Relaxed structures: GaP/AlAs0.3125P0.6875 on AlAs0.0625P0.9375(001)

Each layer is strained to the substrate's lattice, and an alloy is one quasirandom cell.

Bulk AlAs0.3125P0.6875, strained in its (001) plane (16 Al, 5 As and 11 P atoms), relaxed in r2SCAN+rVV10:
32
Lattice="7.7442 0 0 0 7.7442 0 0 0 11.1413" pbc="T T T"
Al 3.92 0 0.647
Al 7.697 0.006 0.656
Al 3.875 3.872 0.675
Al 7.742 3.866 0.683
P 1.942 3.863 2.05
As 1.942 0.009 2.052
P 5.802 0.009 2.054
P 5.802 3.863 2.052
Al 5.768 1.932 3.435
Al 1.938 5.766 3.443
Al 5.806 5.812 3.398
Al 1.977 1.977 3.48
P 3.887 1.934 4.874
As 7.73 1.933 4.873
As 3.887 5.811 4.876
As 7.729 5.811 4.874
Al 3.874 0.041 6.305
Al 7.743 0.002 6.342
Al 3.92 3.831 6.277
Al 7.697 3.87 6.314
P 1.945 0.006 7.696
P 5.8 0.006 7.696
As 1.945 3.866 7.697
P 5.799 3.866 7.699
Al 1.936 1.895 9.11
Al 5.808 1.94 9.065
Al 1.942 5.849 9.102
Al 5.802 5.805 9.057
P 3.887 1.938 10.445
P 7.729 1.938 10.445
P 3.887 5.806 10.445
P 7.729 5.806 10.445

A superlattice of the two layers (24 Al, 9 As, 24 Ga and 39 P atoms), relaxed in r2SCAN:
96
Lattice="7.7442 0 0 0 7.7442 0 0 0 32.9154" pbc="T T T"
Ga 0.001 0.005 0.695
Ga 3.872 0.039 0.661
Ga 3.882 3.835 0.679
Ga 7.736 3.868 0.715
P 1.945 0.009 2.028
P 5.8 0.009 2.029
P 1.946 3.864 2.033
P 5.8 3.864 2.05
Ga 1.938 1.935 3.389
Ga 5.807 1.932 3.395
Ga 1.947 5.809 3.374
Ga 5.798 5.813 3.379
P 0.002 1.935 4.737
P 3.871 1.934 4.741
P 0.002 5.81 4.718
P 3.871 5.81 4.737
Ga 3.871 -0.001 6.086
Ga 0 3.876 6.077
Ga 3.872 3.873 6.084
Ga 0.001 7.74 6.079
P 1.934 3.874 7.431
P 5.81 3.874 7.431
P 1.935 7.743 7.431
P 5.81 7.743 7.431
Ga 1.935 1.935 8.778
Ga 5.809 1.936 8.779
Ga 1.936 5.809 8.779
Ga 5.809 5.809 8.781
P 0.001 1.934 10.128
P 3.871 1.934 10.128
P 0.001 5.81 10.128
P 3.871 5.81 10.128
Ga 0 0 11.48
Ga 0.003 3.872 11.471
Ga 3.868 3.873 11.473
Ga 3.872 7.743 11.481
P 1.934 3.873 12.826
P 5.81 3.873 12.809
P 1.934 7.743 12.831
P 5.809 7.743 12.83
Ga 1.935 1.938 14.175
Ga 5.809 1.948 14.163
Ga 1.931 5.806 14.181
Ga 5.812 5.796 14.17
P 3.878 1.947 15.521
P 7.738 1.947 15.525
P 3.878 5.797 15.524
P 7.738 5.797 15.543
Al 3.908 0 16.849
Al 7.707 0.009 16.865
Al 3.874 3.871 16.894
Al 7.742 3.861 16.909
P 5.799 0.01 18.248
As 1.943 0.01 18.265
P 1.944 3.861 18.267
P 5.8 3.862 18.267
Al 5.767 1.927 19.638
Al 1.938 5.767 19.649
Al 5.805 5.816 19.598
Al 1.979 1.976 19.689
P 3.889 1.932 21.076
As 7.729 1.931 21.071
As 3.888 5.813 21.075
As 7.727 5.813 21.072
Al 3.874 0.04 22.501
Al 7.743 0.002 22.537
Al 3.92 3.832 22.47
Al 7.695 3.87 22.506
P 1.944 0.006 23.886
P 5.8 0.006 23.886
As 1.944 3.867 23.884
P 5.799 3.866 23.889
Al 5.808 1.939 25.25
Al 5.802 5.805 25.242
Al 1.936 1.896 25.294
Al 1.941 5.849 25.287
P 3.887 1.936 26.626
P 7.729 1.936 26.626
P 3.887 5.808 26.626
P 7.729 5.808 26.628
Al 3.921 0 27.971
Al 7.694 0.007 27.98
Al 3.875 3.872 27.99
Al 7.741 3.865 27.999
As 1.941 0.01 29.368
P 5.802 0.01 29.384
P 1.943 3.862 29.358
P 5.802 3.863 29.363
Al 1.937 5.763 30.745
Al 5.807 5.802 30.713
Al 5.764 1.944 30.755
Al 1.983 1.98 30.787
P 3.881 1.947 32.179
As 7.737 1.946 32.17
As 3.88 5.799 32.174
As 7.736 5.798 32.176
